Relaxed structures from a DFT study of Fe on Ga's site at the As core of the 30° Shockley partial in GaAs (F-43m)

They can include metastable forms and reference structures, such as a clean host or a free molecule. Learned potentials proposed many of the starting structures, and made any amorphous part.

The defect in the dipole's cell (As288FeGa287, charge +1, net moment 4 μB), relaxed in r2SCAN:
576
Lattice="21.4436 -19.6645 0.9696 20.3312 19.6645 -0.8532 0 0 16.0337" pbc="T T T"
As 12.491 9.402 -0.367
Ga 28.721 10.224 -0.281
As 17.183 6.121 -0.19
As 24.148 6.121 -0.152
Ga 19.504 6.933 -0.155
Ga 26.455 6.936 -0.203
As 19.483 9.39 -0.167
As 26.424 9.387 -0.207
Ga 14.824 10.21 -0.238
Ga 21.8 10.204 -0.159
As 14.853 12.673 -0.208
Ga 24.215 3.668 -0.098
As 21.805 12.661 -0.123
Ga 17.184 13.485 -0.135
Ga 24.115 13.479 -0.148
As 24.14 15.933 -0.069
Ga 15.149 0.379 0.029
Ga 22.024 0.397 0.045
As 17.252 15.943 -0.046
Ga 19.582 16.777 -0.02
As 12.902 -0.51 0.09
Ga 26.863 -2.859 0.238
Ga 12.996 -2.933 0.328
As 31.643 -3.587 0.395
Ga 10.726 -6.299 0.481
Ga 31.623 -6.07 0.494
As 10.754 -3.893 0.498
As 8.39 -7.007 0.605
Ga 6.104 -2.894 0.733
Ga 33.997 -2.811 0.861
As 6.145 -0.424 0.88
Ga 3.907 0.444 0.974
As 41.226 -0.423 1.104
Ga 38.936 0.412 1.167
As 4.217 2.887 1.206
As 34.164 -0.369 1.289
Ga 6.581 3.687 1.266
As 6.636 6.144 1.368
Ga 34.488 3.747 1.509
As 34.527 6.189 1.545
Ga 8.984 6.919 1.544
Ga 11.327 10.249 1.613
As 11.416 2.786 1.656
As 32.19 2.991 1.68
As 13.681 6.12 1.711
Ga 29.907 6.996 1.677
As 29.89 9.434 1.7
As 9.56 -0.631 1.825
Ga 13.727 3.659 1.78
As 27.62 6.133 1.793
Ga 16.007 6.937 1.799
As 15.996 9.397 1.78
As 22.956 9.386 1.842
Ga 18.32 10.209 1.834
Ga 25.267 10.199 1.807
As 25.26 12.65 1.839
As 18.418 2.852 1.901
As 25.38 2.854 1.911
Ga 20.733 3.665 1.916
Ga 27.679 3.677 1.852
As 20.671 6.119 1.858
Ga 22.985 6.932 1.852
As 18.338 12.668 1.872
Ga 20.658 13.486 1.892
As 23.218 -0.42 2.047
As 30.044 -0.411 1.955
Ga 25.52 0.401 2.009
As 20.71 15.944 1.979
Ga 23.027 16.776 1.962
As 16.252 -0.423 2.095
Ga 11.76 0.366 2.061
Ga 18.556 0.402 2.058
As 18.729 -16.788 2.213
Ga 21.041 -15.956 2.177
As 21.044 -3.685 2.192
Ga 16.408 -2.873 2.223
Ga 23.357 -2.872 2.193
As 21.108 -13.501 2.257
Ga 16.499 -12.669 2.318
Ga 23.429 -12.683 2.263
As 16.504 -10.219 2.344
As 23.451 -10.227 2.293
Ga 18.813 -9.406 2.297
Ga 25.777 -9.414 2.333
As 18.791 -6.953 2.28
As 25.769 -6.957 2.307
Ga 21.103 -6.139 2.261
As 14.125 -3.725 2.335
As 28.053 -3.68 2.285
Ga 30.373 -2.823 2.322
Ga 14.16 -6.171 2.369
Ga 28.095 -6.137 2.378
Ga 9.553 -3.015 2.436
Ga 32.169 0.652 2.386
As 30.45 -10.265 2.477
Ga 11.875 -9.44 2.476
As 11.86 -6.999 2.506
As 32.792 -6.937 2.533
Ga 7.231 -6.203 2.625
As 7.247 -3.762 2.683
Ga 35.133 -6.154 2.754
As 35.19 -3.694 2.844
Ga 7.489 0.41 2.781
Ga 37.544 -2.892 2.935
As 2.834 -0.423 2.983
Ga 0.551 0.421 3.042
As 37.79 -0.437 3.153
Ga 35.506 0.365 3.256
As 7.789 2.829 3.262
As 35.615 2.855 3.467
Ga 10.17 3.576 3.586
As 10.162 6.064 3.583
Ga 33.378 6.989 3.568
As 12.492 9.402 3.644
Ga 31.084 3.845 3.694
As 31.05 6.26 3.686
Ga 12.489 6.925 3.69
Ga 28.735 10.223 3.725
As 14.918 2.849 3.832
As 28.841 2.859 3.845
As 17.183 6.122 3.82
Ga 26.462 6.946 3.802
As 19.486 9.392 3.841
As 26.43 9.398 3.8
Ga 14.823 10.216 3.772
Ga 21.803 10.208 3.849
As 14.845 12.681 3.803
As 21.911 2.852 3.93
Ga 17.243 3.666 3.888
Ga 24.215 3.668 3.908
As 24.155 6.123 3.853
Ga 19.505 6.935 3.855
As 21.815 12.666 3.885
Ga 17.176 13.486 3.878
Ga 24.129 13.486 3.86
As 24.18 15.946 3.936
Ga 22.054 0.401 4.038
Ga 28.914 0.378 3.98
As 17.234 15.944 3.975
Ga 19.562 16.774 3.995
As 19.757 -0.418 4.055
As 26.628 -0.423 4.056
Ga 15.053 0.403 4.082
As 22.183 -16.782 4.176
Ga 17.576 -15.962 4.233
Ga 24.512 -15.951 4.185
As 17.58 -3.692 4.223
As 24.532 -3.691 4.221
Ga 19.88 -2.87 4.188
As 12.735 -0.44 4.198
As 17.64 -13.504 4.307
As 24.585 -13.496 4.271
Ga 19.951 -12.682 4.268
Ga 26.918 -12.684 4.331
As 19.967 -10.226 4.298
Ga 22.284 -9.41 4.293
As 22.268 -6.955 4.274
Ga 17.633 -6.144 4.287
Ga 24.589 -6.145 4.296
Ga 12.942 -2.886 4.316
Ga 26.851 -2.868 4.253
As 13.05 -10.241 4.448
As 26.951 -10.223 4.351
Ga 15.352 -9.417 4.363
As 15.332 -6.971 4.357
As 29.299 -6.936 4.406
As 31.66 -3.585 4.4
Ga 29.287 -9.411 4.455
Ga 10.674 -6.144 4.502
Ga 31.629 -6.069 4.499
As 10.639 -3.669 4.522
As 8.384 -6.994 4.613
Ga 6.17 -2.903 4.733
As 6.405 -0.439 4.841
Ga 34.039 -2.848 4.854
Ga 32.253 0.647 4.867
Ga 4.087 0.418 4.95
As 41.154 -0.424 5.135
Ga 38.866 0.415 5.21
As 4.247 2.876 5.204
As 34.379 -0.434 5.285
Ga 6.597 3.68 5.261
As 6.645 6.141 5.365
Ga 34.508 3.753 5.488
Ga 8.988 6.927 5.548
As 32.227 2.972 5.644
As 34.535 6.193 5.554
Ga 11.327 10.254 5.62
As 11.381 2.783 5.701
As 13.673 6.111 5.726
Ga 29.902 7.005 5.716
As 29.89 9.441 5.721
Ga 13.719 3.646 5.804
Ga 27.67 3.682 5.831
As 27.616 6.138 5.801
Ga 16.004 6.933 5.808
As 15.994 9.394 5.786
As 22.959 9.387 5.849
Ga 18.321 10.206 5.842
Ga 25.268 10.198 5.816
As 18.434 2.857 5.91
As 25.373 2.855 5.919
Ga 20.745 3.669 5.924
As 20.678 6.123 5.865
Ga 22.99 6.934 5.857
As 25.258 12.648 5.853
As 18.341 12.665 5.877
Ga 20.661 13.485 5.896
As 30.241 -0.354 5.95
Ga 18.594 0.407 6.038
Ga 25.482 0.4 6.045
As 20.718 15.943 5.977
Ga 23.034 16.781 5.956
As 16.305 -0.422 6.054
As 23.191 -0.423 6.071
As 18.714 -16.786 6.226
Ga 21.03 -15.954 6.188
As 21.042 -3.686 6.207
Ga 16.412 -2.874 6.215
Ga 23.353 -2.873 6.205
As 21.102 -13.499 6.266
Ga 16.504 -12.666 6.327
Ga 23.423 -12.675 6.273
As 23.452 -10.219 6.3
Ga 18.814 -9.405 6.309
Ga 25.779 -9.405 6.343
As 18.79 -6.953 6.295
As 25.777 -6.947 6.315
Ga 21.102 -6.14 6.273
As 14.12 -3.709 6.301
As 28.076 -3.66 6.288
Ga 30.402 -2.787 6.319
Ga 11.63 0.384 6.271
As 16.506 -10.218 6.361
Ga 14.163 -6.161 6.359
Ga 28.106 -6.122 6.382
As 30.451 -10.26 6.485
Ga 11.877 -9.444 6.452
As 11.867 -7.004 6.451
As 32.789 -6.934 6.544
Ga 7.23 -6.211 6.642
Ga 9.528 -3.005 6.644
As 7.228 -3.771 6.727
Ga 35.128 -6.15 6.774
As 35.175 -3.69 6.881
As 2.871 -0.416 6.926
Ga 37.525 -2.879 6.957
Ga 0.582 0.423 7.001
Ga 7.354 0.436 6.962
As 37.707 -0.419 7.21
As 9.523 -0.61 7.27
Ga 35.409 0.441 7.344
As 7.756 2.858 7.288
As 35.598 2.9 7.487
Ga 10.149 3.604 7.621
As 10.152 6.085 7.595
Ga 33.372 6.996 7.576
Ga 31.086 3.729 7.68
As 31.07 6.181 7.685
Ga 12.486 6.934 7.7
As 12.493 9.408 7.651
Ga 28.724 10.227 7.737
As 14.946 2.853 7.842
As 28.813 2.884 7.843
As 17.193 6.133 7.828
Ga 26.456 6.938 7.814
As 26.426 9.39 7.81
Ga 14.827 10.214 7.779
As 14.855 12.676 7.809
Ga 28.999 0.439 7.914
As 21.912 2.852 7.943
Ga 17.258 3.681 7.893
Ga 24.217 3.67 7.919
As 24.15 6.123 7.864
Ga 19.512 6.941 7.862
As 19.487 9.396 7.85
Ga 21.804 10.208 7.858
As 21.806 12.664 7.895
Ga 17.186 13.487 7.882
Ga 24.117 13.48 7.87
As 24.141 15.935 7.947
As 26.698 -0.41 8.033
As 17.253 15.945 7.972
Ga 19.584 16.778 7.998
As 19.73 -0.415 8.077
Ga 15.217 0.414 8.062
Ga 22.029 0.399 8.06
As 22.191 -16.782 8.175
Ga 17.576 -15.959 8.249
Ga 24.52 -15.952 8.182
As 17.565 -3.686 8.232
As 24.543 -3.683 8.227
Ga 19.869 -2.867 8.197
As 12.972 -0.45 8.162
As 17.64 -13.502 8.319
As 24.587 -13.497 8.27
Ga 19.951 -12.681 8.28
Ga 26.922 -12.691 8.332
As 19.972 -10.225 8.308
Ga 22.288 -9.408 8.303
As 22.275 -6.953 8.283
Ga 17.622 -6.139 8.297
Ga 24.595 -6.139 8.303
Ga 12.992 -2.91 8.322
Ga 26.863 -2.859 8.254
As 26.951 -10.227 8.356
Ga 15.338 -9.407 8.372
As 15.313 -6.953 8.367
As 29.294 -6.933 8.415
As 31.642 -3.586 8.412
As 13.029 -10.219 8.459
Ga 29.284 -9.406 8.46
Ga 10.733 -6.299 8.5
Ga 31.623 -6.069 8.51
As 10.761 -3.89 8.514
As 8.394 -7.004 8.621
Ga 6.106 -2.896 8.748
Ga 33.997 -2.81 8.877
As 6.148 -0.423 8.894
Ga 3.909 0.446 8.993
As 41.226 -0.423 9.124
Ga 38.936 0.412 9.186
As 4.218 2.889 9.22
As 34.163 -0.368 9.305
Ga 6.579 3.692 9.283
As 6.634 6.15 9.382
Ga 34.488 3.747 9.526
As 34.527 6.189 9.562
Ga 8.977 6.944 9.557
Ga 11.327 10.255 9.629
As 11.422 2.816 9.689
As 32.19 2.992 9.697
As 13.687 6.133 9.729
Ga 29.909 7 9.695
As 29.892 9.44 9.719
As 9.599 -0.611 9.8
Ga 13.739 3.675 9.805
As 27.622 6.136 9.81
Ga 16.013 6.945 9.817
As 15.999 9.403 9.797
Ga 25.271 10.205 9.823
As 18.431 2.859 9.923
As 25.381 2.856 9.928
Ga 20.743 3.672 9.935
Ga 27.679 3.679 9.87
As 20.678 6.125 9.876
Ga 22.99 6.938 9.869
As 22.961 9.392 9.859
Ga 18.324 10.213 9.851
As 18.34 12.672 9.89
As 25.266 12.657 9.856
Ga 20.66 13.488 9.909
As 30.042 -0.41 9.972
Ga 25.52 0.402 10.027
As 20.714 15.946 9.997
Ga 23.032 16.778 9.98
As 16.293 -0.415 10.116
As 23.219 -0.419 10.065
Ga 11.791 0.407 10.114
Ga 18.583 0.409 10.08
As 18.729 -16.789 10.23
Ga 21.041 -15.956 10.194
As 21.046 -3.684 10.21
Ga 16.413 -2.867 10.237
Ga 23.358 -2.871 10.21
As 21.108 -13.501 10.274
Ga 16.499 -12.669 10.335
Ga 23.429 -12.682 10.28
As 23.452 -10.226 10.31
Ga 18.814 -9.405 10.314
As 18.793 -6.952 10.297
As 25.769 -6.956 10.324
Ga 21.105 -6.138 10.278
As 14.116 -3.686 10.347
As 28.052 -3.679 10.302
Ga 30.373 -2.823 10.338
As 16.505 -10.219 10.361
Ga 25.777 -9.413 10.35
Ga 14.156 -6.145 10.385
Ga 28.094 -6.136 10.394
Ga 9.565 -2.997 10.447
Ga 32.168 0.652 10.402
As 30.446 -10.248 10.492
Ga 11.877 -9.433 10.495
As 11.863 -6.989 10.528
As 32.793 -6.933 10.55
Ga 7.238 -6.194 10.64
As 7.258 -3.751 10.698
Ga 35.134 -6.151 10.771
Ga 7.508 0.422 10.78
As 35.19 -3.692 10.862
Ga 37.544 -2.891 10.953
As 2.84 -0.422 11.002
Ga 0.555 0.422 11.061
As 37.789 -0.437 11.171
Ga 35.504 0.366 11.273
As 7.794 2.841 11.27
As 35.616 2.855 11.483
Ga 10.164 3.623 11.608
As 10.155 6.099 11.588
Ga 33.379 6.991 11.586
Ga 31.084 3.846 11.71
As 31.051 6.261 11.703
Ga 12.488 6.934 11.706
As 12.493 9.409 11.661
Ga 28.739 10.233 11.743
As 14.925 2.854 11.85
As 17.187 6.127 11.837
Ga 26.465 6.951 11.82
As 26.434 9.404 11.817
Ga 14.824 10.219 11.789
As 14.846 12.684 11.821
As 21.915 2.854 11.95
As 28.841 2.86 11.862
Ga 17.247 3.672 11.906
Ga 24.218 3.671 11.926
As 24.158 6.127 11.871
Ga 19.508 6.939 11.872
As 19.488 9.396 11.858
Ga 21.806 10.211 11.866
As 21.819 12.67 11.902
Ga 17.177 13.487 11.895
Ga 24.134 13.491 11.877
Ga 28.914 0.379 11.998
As 17.235 15.946 11.992
As 24.189 15.951 11.953
Ga 19.563 16.775 12.012
As 19.765 -0.417 12.08
As 26.628 -0.422 12.075
Ga 15.064 0.402 12.081
Ga 22.06 0.402 12.06
As 22.184 -16.781 12.193
Ga 17.576 -15.963 12.25
Ga 24.513 -15.95 12.202
As 17.579 -3.689 12.239
As 24.532 -3.691 12.238
Ga 19.88 -2.869 12.204
As 17.641 -13.504 12.323
As 24.585 -13.495 12.288
Ga 19.952 -12.682 12.285
Ga 26.919 -12.683 12.348
As 19.968 -10.226 12.315
Ga 22.285 -9.41 12.31
As 22.268 -6.955 12.292
Ga 17.634 -6.141 12.302
Ga 24.589 -6.145 12.314
Ga 26.851 -2.867 12.271
Ga 12.947 -2.837 12.344
As 12.745 -0.375 12.258
As 26.951 -10.221 12.368
Ga 15.351 -9.411 12.376
As 15.33 -6.962 12.367
As 29.299 -6.932 12.425
As 31.659 -3.584 12.417
As 13.05 -10.238 12.465
Ga 29.285 -9.406 12.474
Ga 10.677 -6.117 12.52
Ga 31.629 -6.068 12.516
As 10.645 -3.633 12.543
As 8.391 -6.981 12.63
Ga 6.18 -2.893 12.75
Ga 34.038 -2.847 12.872
As 6.431 -0.432 12.853
Ga 32.253 0.647 12.884
Ga 4.104 0.419 12.966
As 41.155 -0.424 13.151
Ga 38.866 0.415 13.227
As 4.247 2.877 13.219
As 34.378 -0.434 13.302
Ga 6.597 3.677 13.276
As 6.647 6.139 13.381
Ga 34.509 3.753 13.505
As 34.536 6.193 13.57
Ga 8.987 6.931 13.567
Ga 11.326 10.255 13.638
As 11.339 2.752 13.65
As 32.227 2.973 13.661
As 13.663 6.098 13.738
Ga 29.903 7.006 13.732
As 29.89 9.444 13.738
Ga 13.68 3.621 13.808
Ga 27.671 3.683 13.848
As 27.616 6.139 13.818
Ga 15.996 6.923 13.824
As 15.991 9.388 13.803
Ga 25.272 10.204 13.833
As 18.431 2.855 13.928
As 25.374 2.855 13.937
Ga 20.743 3.669 13.942
As 20.678 6.123 13.882
Ga 22.991 6.936 13.874
As 22.961 9.391 13.866
Ga 18.318 10.202 13.858
As 18.34 12.662 13.893
As 25.265 12.658 13.87
Ga 20.661 13.484 13.912
As 30.242 -0.354 13.968
As 20.719 15.943 13.993
Ga 23.037 16.782 13.972
As 16.297 -0.422 14.071
As 23.192 -0.423 14.092
Ga 18.588 0.404 14.058
Ga 25.483 0.4 14.065
As 18.716 -16.786 14.243
Ga 21.032 -15.954 14.206
As 21.041 -3.686 14.224
Ga 16.408 -2.874 14.231
Ga 23.353 -2.874 14.223
As 21.103 -13.499 14.283
Ga 16.505 -12.665 14.341
Ga 23.424 -12.675 14.29
As 23.452 -10.219 14.318
Ga 18.815 -9.404 14.325
As 18.79 -6.952 14.311
As 25.777 -6.947 14.333
Ga 21.102 -6.14 14.29
As 14.116 -3.707 14.319
As 28.076 -3.66 14.307
Ga 30.402 -2.787 14.337
Fe 11.576 0.403 14.283
As 16.506 -10.216 14.373
Ga 25.78 -9.406 14.361
Ga 14.163 -6.158 14.371
Ga 28.106 -6.122 14.402
As 30.449 -10.257 14.503
Ga 11.877 -9.439 14.468
As 11.865 -6.997 14.466
As 32.789 -6.933 14.561
Ga 7.239 -6.194 14.66
As 7.245 -3.749 14.748
Ga 9.545 -2.949 14.671
Ga 35.128 -6.15 14.792
As 35.175 -3.689 14.897
As 2.875 -0.415 14.938
Ga 37.524 -2.879 14.974
Ga 0.586 0.422 15.015
Ga 7.381 0.42 14.99
As 37.707 -0.419 15.226
As 9.578 -0.553 15.333
As 7.747 2.85 15.303
Ga 35.409 0.441 15.361
As 35.599 2.9 15.504
Ga 10.148 3.575 15.602
As 10.154 6.067 15.606
Ga 33.372 6.995 15.592
Ga 31.086 3.728 15.697
As 31.069 6.18 15.701
Ga 12.482 6.924 15.714
As 14.917 2.829 15.847
Ga 29 0.439 15.932
As 28.813 2.884 15.86
Ga 17.233 3.664 15.905
As 21.908 2.85 15.96
As 19.721 -0.417 16.097
As 26.7 -0.41 16.051
As 22.192 -16.782 16.192
Ga 24.522 -15.953 16.199
As 17.561 -3.686 16.25
As 24.543 -3.684 16.244
Ga 19.865 -2.869 16.214
Ga 17.577 -15.958 16.266
As 17.64 -13.501 16.335
As 24.589 -13.498 16.287
Ga 19.951 -12.681 16.296
Ga 26.925 -12.694 16.349
As 19.971 -10.225 16.324
Ga 22.288 -9.408 16.32
As 22.274 -6.953 16.3
Ga 17.62 -6.14 16.314
Ga 24.595 -6.139 16.321
As 26.952 -10.23 16.375
Ga 15.339 -9.411 16.385
As 15.313 -6.959 16.378
As 29.295 -6.937 16.434
As 13.029 -10.22 16.473
Ga 29.285 -9.412 16.482
